Relaxed structures: I4/mmm Ca2ZnN2(001) on Fm-3m KBr(100)

8 cells of Ca2ZnN2(001) on 5 of KBr(100), with [110] along [01-3]; the film is strained by +2.7% and +2.7% in the plane and −0.9% along its normal. The learned potential PET-MAD placed the film on the substrate, for up to three pairs of terminations. DFT then relaxed up to 6 Å on each side of the interface, with the rest of the substrate held and the rest of the film rigid, and the same atoms of each slab alone.

The interface (30 Br, 64 Ca, 30 K, 64 N and 32 Zn atoms), relaxed in r2SCAN+rVV10:
220
Lattice="4.6282 9.2563 0 -9.2563 4.6282 0 0 0 56" pbc="T T F"
K -2.313 2.314 6.99
Br -4.628 4.626 6.973
Br 0 4.626 6.973
K -6.941 6.942 6.99
K -2.313 6.942 6.99
K 2.315 6.942 6.99
Br -4.628 9.254 6.973
Br 0 9.254 6.973
Br 4.628 9.254 6.973
K -2.313 11.57 6.99
K -9.245 4.636 10.244
K -4.617 4.636 10.244
K 0.012 4.636 10.244
K -4.617 9.264 10.244
K 0.012 9.264 10.244
Br -2.319 2.313 10.254
Br -6.947 6.941 10.254
Br -2.319 6.941 10.254
Br 2.31 6.941 10.254
Br -2.319 11.569 10.254
Br 0 0 13.524
K -2.314 2.314 13.524
Br -4.628 4.628 13.524
Br 0 4.628 13.524
K -6.942 6.942 13.524
K -2.314 6.942 13.524
K 2.314 6.942 13.524
Br -4.628 9.256 13.524
Br 0 9.256 13.524
K -2.314 11.57 13.524
K 0 0 16.797
Br -2.314 2.314 16.797
K -4.628 4.628 16.797
K 0 4.628 16.797
Br -6.942 6.942 16.797
Br -2.314 6.942 16.797
Br 2.314 6.942 16.797
K -4.628 9.256 16.797
K 0 9.256 16.797
Br -2.314 11.57 16.797
K -6.937 6.958 20.027
Br 0.005 9.273 20.008
K -2.289 2.319 20.07
Br -9.249 4.624 20.114
Br -4.602 4.645 20.109
Br -0.014 4.642 20.116
K 2.309 6.94 20.071
K -2.325 6.968 20.072
Br -4.623 9.291 20.112
K -2.299 11.604 20.071
Br -6.92 6.971 23.24
K 0.006 9.279 23.15
Br -2.213 2.193 23.352
K -0.046 4.486 23.441
K -9.08 4.599 23.431
K -4.544 4.812 23.414
Br 2.176 6.883 23.355
Br -2.393 7.112 23.358
K -4.779 9.357 23.428
Br -2.16 11.691 23.355
Ca -6.91 7.001 26.259
Ca -1.257 1.312 26.362
Ca -5.844 3.41 26.37
Ca -2.288 4.7 26.444
Ca 1.276 5.981 26.358
Ca -3.314 8.076 26.366
Ca -4.592 11.63 26.445
N 0.004 3.588 26.5
N -8.118 4.671 26.507
N -4.58 5.805 26.512
N -5.707 9.343 26.504
Ca 0.031 9.326 26.611
N -3.508 2.385 26.653
N -1.065 7.014 26.652
N 2.341 8.232 26.65
N -2.286 10.418 26.656
Zn 0.049 3.571 28.338
Zn -8.102 4.71 28.344
Zn -4.615 5.816 28.348
Zn -5.719 9.302 28.342
Zn -3.479 2.406 28.463
Zn -1.081 6.986 28.462
Zn 2.371 8.206 28.46
Zn -2.305 10.436 28.465
N 0.042 3.538 30.172
N -8.067 4.697 30.177
N -4.598 5.844 30.18
N -5.745 9.313 30.175
N -3.434 2.381 30.271
N -1.121 7 30.271
N 2.356 8.162 30.269
N -2.282 10.476 30.273
Ca -1.117 1.232 30.42
Ca -5.761 3.539 30.422
Ca -2.278 4.692 30.428
Ca 1.204 5.844 30.42
Ca -6.907 7.006 30.393
Ca -3.44 8.151 30.422
Ca -4.593 11.634 30.428
Ca 0.036 9.32 30.46
Ca -3.434 2.377 32.575
Ca 0.037 3.534 32.575
Ca -8.063 4.691 32.575
Ca -4.591 5.848 32.575
Ca -1.12 7.005 32.575
Ca 2.351 8.162 32.575
Ca -5.749 9.319 32.575
Ca -2.277 10.477 32.575
N -1.123 1.22 32.776
N -5.751 3.534 32.776
N -2.28 4.691 32.776
N 1.192 5.848 32.776
N -6.908 7.005 32.776
N -3.437 8.162 32.776
N 0.035 9.319 32.776
N -4.594 11.633 32.776
Zn -1.121 1.22 34.6
Zn -5.75 3.534 34.6
Zn -2.278 4.691 34.6
Zn 1.193 5.849 34.6
Zn -6.907 7.006 34.6
Zn -3.435 8.163 34.6
Zn 0.036 9.32 34.6
Zn -4.592 11.634 34.6
N -1.121 1.22 36.425
N -5.75 3.534 36.425
N -2.279 4.691 36.425
N 1.193 5.848 36.425
N -6.907 7.005 36.425
N -3.436 8.162 36.425
N 0.035 9.319 36.425
N -4.593 11.633 36.425
Ca -3.435 2.377 36.626
Ca 0.036 3.534 36.626
Ca -8.063 4.691 36.626
Ca -4.592 5.848 36.626
Ca -1.121 7.005 36.626
Ca 2.351 8.162 36.626
Ca -5.749 9.319 36.626
Ca -2.278 10.476 36.626
Ca -1.12 1.22 38.786
Ca -5.749 3.534 38.786
Ca -2.277 4.691 38.786
Ca 1.194 5.848 38.786
Ca -6.906 7.005 38.786
Ca -3.434 8.162 38.786
Ca 0.037 9.319 38.786
Ca -4.591 11.634 38.786
N -3.437 2.377 38.987
N 0.035 3.534 38.987
N -8.065 4.691 38.987
N -4.594 5.848 38.987
N -1.122 7.005 38.987
N 2.349 8.162 38.987
N -5.751 9.319 38.987
N -2.279 10.476 38.987
Zn -3.435 2.377 40.812
Zn 0.036 3.534 40.812
Zn -8.064 4.691 40.812
Zn -4.592 5.849 40.812
Zn -1.121 7.006 40.812
Zn 2.35 8.163 40.812
Zn -5.75 9.32 40.812
Zn -2.278 10.477 40.812
N -3.436 2.377 42.636
N 0.035 3.534 42.636
N -8.064 4.691 42.636
N -4.593 5.848 42.636
N -1.122 7.005 42.636
N 2.35 8.162 42.636
N -5.75 9.319 42.636
N -2.279 10.476 42.636
Ca -1.12 1.22 42.837
Ca -5.749 3.534 42.837
Ca -2.278 4.691 42.837
Ca 1.194 5.848 42.837
Ca -6.906 7.005 42.837
Ca -3.435 8.162 42.837
Ca 0.036 9.319 42.837
Ca -4.592 11.633 42.837
Ca -3.434 2.377 44.974
Ca 0.037 3.534 44.974
Ca -8.063 4.691 44.974
Ca -4.591 5.848 44.974
Ca -1.12 7.005 44.974
Ca 2.351 8.162 44.974
Ca -5.748 9.319 44.974
Ca -2.277 10.476 44.974
N -1.118 1.218 45.17
N -5.747 3.532 45.17
N -2.275 4.689 45.17
N 1.196 5.846 45.17
N -6.904 7.003 45.17
N -3.432 8.16 45.17
N 0.039 9.317 45.17
N -4.59 11.631 45.17
Zn -1.116 1.221 46.99
Zn -5.744 3.535 46.99
Zn -2.273 4.692 46.99
Zn 1.198 5.849 46.99
Zn -6.901 7.006 46.99
Zn -3.43 8.163 46.99
Zn 0.041 9.32 46.99
Zn -4.587 11.634 46.99
N -1.116 1.22 48.816
N -5.744 3.534 48.816
N -2.273 4.691 48.816
N 1.198 5.848 48.816
N -6.901 7.005 48.816
N -3.43 8.162 48.816
N 0.041 9.319 48.816
N -4.587 11.633 48.816
Ca -3.426 2.377 49.027
Ca 0.045 3.534 49.027
Ca -8.055 4.691 49.027
Ca -4.583 5.848 49.027
Ca -1.112 7.005 49.027
Ca 2.359 8.162 49.027
Ca -5.741 9.319 49.027
Ca -2.269 10.476 49.027

The strained slab of I4/mmm Ca2ZnN2(001) alone (64 Ca, 64 N and 32 Zn atoms), relaxed in r2SCAN+rVV10:
160
Lattice="4.6282 9.2563 0 -9.2563 4.6282 0 0 0 35.84" pbc="T T F"
Ca -1.107 1.213 6.615
Ca -5.735 3.527 6.615
Ca -2.264 4.684 6.615
Ca 1.207 5.841 6.615
Ca -6.892 6.998 6.615
Ca -3.421 8.155 6.615
Ca 0.05 9.313 6.615
Ca -4.578 11.627 6.615
N -3.424 2.371 6.798
N 0.047 3.528 6.798
N -8.052 4.685 6.798
N -4.581 5.842 6.798
N -1.11 6.999 6.798
N 2.361 8.156 6.798
N -5.738 9.313 6.798
N -2.267 10.47 6.798
Zn -3.423 2.371 8.622
Zn 0.048 3.528 8.622
Zn -8.051 4.685 8.622
Zn -4.58 5.842 8.622
Zn -1.108 6.999 8.622
Zn 2.363 8.156 8.622
Zn -5.737 9.313 8.622
Zn -2.266 10.47 8.622
N -3.422 2.37 10.441
N 0.049 3.527 10.441
N -8.051 4.684 10.441
N -4.58 5.841 10.441
N -1.108 6.998 10.441
N 2.363 8.155 10.441
N -5.737 9.312 10.441
N -2.265 10.469 10.441
Ca -1.108 1.213 10.644
Ca -5.736 3.527 10.644
Ca -2.265 4.684 10.644
Ca 1.206 5.841 10.644
Ca -6.893 6.998 10.644
Ca -3.422 8.155 10.644
Ca 0.049 9.312 10.644
Ca -4.579 11.627 10.644
Ca -3.422 2.371 12.789
Ca 0.049 3.528 12.789
Ca -8.05 4.685 12.789
Ca -4.579 5.842 12.789
Ca -1.108 6.999 12.789
Ca 2.363 8.156 12.789
Ca -5.736 9.313 12.789
Ca -2.265 10.47 12.789
N -1.11 1.213 12.991
N -5.738 3.527 12.991
N -2.267 4.684 12.991
N 1.204 5.841 12.991
N -6.895 6.998 12.991
N -3.424 8.155 12.991
N 0.047 9.312 12.991
N -4.581 11.627 12.991
Zn -1.109 1.214 14.815
Zn -5.737 3.528 14.815
Zn -2.266 4.685 14.815
Zn 1.205 5.842 14.815
Zn -6.894 6.999 14.815
Zn -3.423 8.156 14.815
Zn 0.048 9.313 14.815
Zn -4.58 11.627 14.815
N -1.109 1.213 16.64
N -5.737 3.527 16.64
N -2.266 4.684 16.64
N 1.205 5.841 16.64
N -6.894 6.998 16.64
N -3.423 8.155 16.64
N 0.048 9.312 16.64
N -4.58 11.627 16.64
Ca -3.422 2.37 16.841
Ca 0.049 3.527 16.841
Ca -8.05 4.684 16.841
Ca -4.579 5.842 16.841
Ca -1.108 6.999 16.841
Ca 2.363 8.156 16.841
Ca -5.736 9.313 16.841
Ca -2.265 10.47 16.841
Ca -1.108 1.214 19
Ca -5.736 3.528 19
Ca -2.265 4.685 19
Ca 1.206 5.842 19
Ca -6.893 6.999 19
Ca -3.422 8.156 19
Ca 0.049 9.313 19
Ca -4.579 11.627 19
N -3.424 2.37 19.202
N 0.047 3.527 19.202
N -8.052 4.684 19.202
N -4.581 5.841 19.202
N -1.11 6.998 19.202
N 2.361 8.155 19.202
N -5.738 9.312 19.202
N -2.267 10.47 19.202
Zn -3.423 2.371 21.026
Zn 0.048 3.528 21.026
Zn -8.051 4.685 21.026
Zn -4.58 5.842 21.026
Zn -1.109 6.999 21.026
Zn 2.362 8.156 21.026
Zn -5.737 9.313 21.026
Zn -2.266 10.47 21.026
N -3.423 2.37 22.851
N 0.048 3.527 22.851
N -8.052 4.684 22.851
N -4.58 5.841 22.851
N -1.109 6.998 22.851
N 2.362 8.155 22.851
N -5.737 9.312 22.851
N -2.266 10.47 22.851
Ca -1.108 1.213 23.052
Ca -5.736 3.527 23.052
Ca -2.265 4.684 23.052
Ca 1.206 5.842 23.052
Ca -6.893 6.999 23.052
Ca -3.422 8.156 23.052
Ca 0.049 9.313 23.052
Ca -4.579 11.627 23.052
Ca -3.422 2.37 25.189
Ca 0.049 3.527 25.189
Ca -8.05 4.684 25.189
Ca -4.579 5.841 25.189
Ca -1.108 6.998 25.189
Ca 2.363 8.155 25.189
Ca -5.736 9.312 25.189
Ca -2.265 10.469 25.189
N -1.106 1.211 25.385
N -5.734 3.525 25.385
N -2.263 4.682 25.385
N 1.208 5.839 25.385
N -6.891 6.997 25.385
N -3.42 8.153 25.385
N 0.051 9.311 25.385
N -4.577 11.625 25.385
Zn -1.104 1.214 27.204
Zn -5.732 3.528 27.204
Zn -2.261 4.685 27.204
Zn 1.21 5.842 27.204
Zn -6.889 6.999 27.204
Zn -3.418 8.156 27.204
Zn 0.053 9.313 27.204
Zn -4.575 11.627 27.204
N -1.104 1.213 29.03
N -5.732 3.527 29.03
N -2.261 4.684 29.03
N 1.21 5.841 29.03
N -6.889 6.998 29.03
N -3.418 8.155 29.03
N 0.053 9.313 29.03
N -4.575 11.627 29.03
Ca -3.414 2.37 29.242
Ca 0.057 3.527 29.242
Ca -8.042 4.684 29.242
Ca -4.571 5.841 29.242
Ca -1.1 6.998 29.242
Ca 2.371 8.155 29.242
Ca -5.728 9.312 29.242
Ca -2.257 10.469 29.242
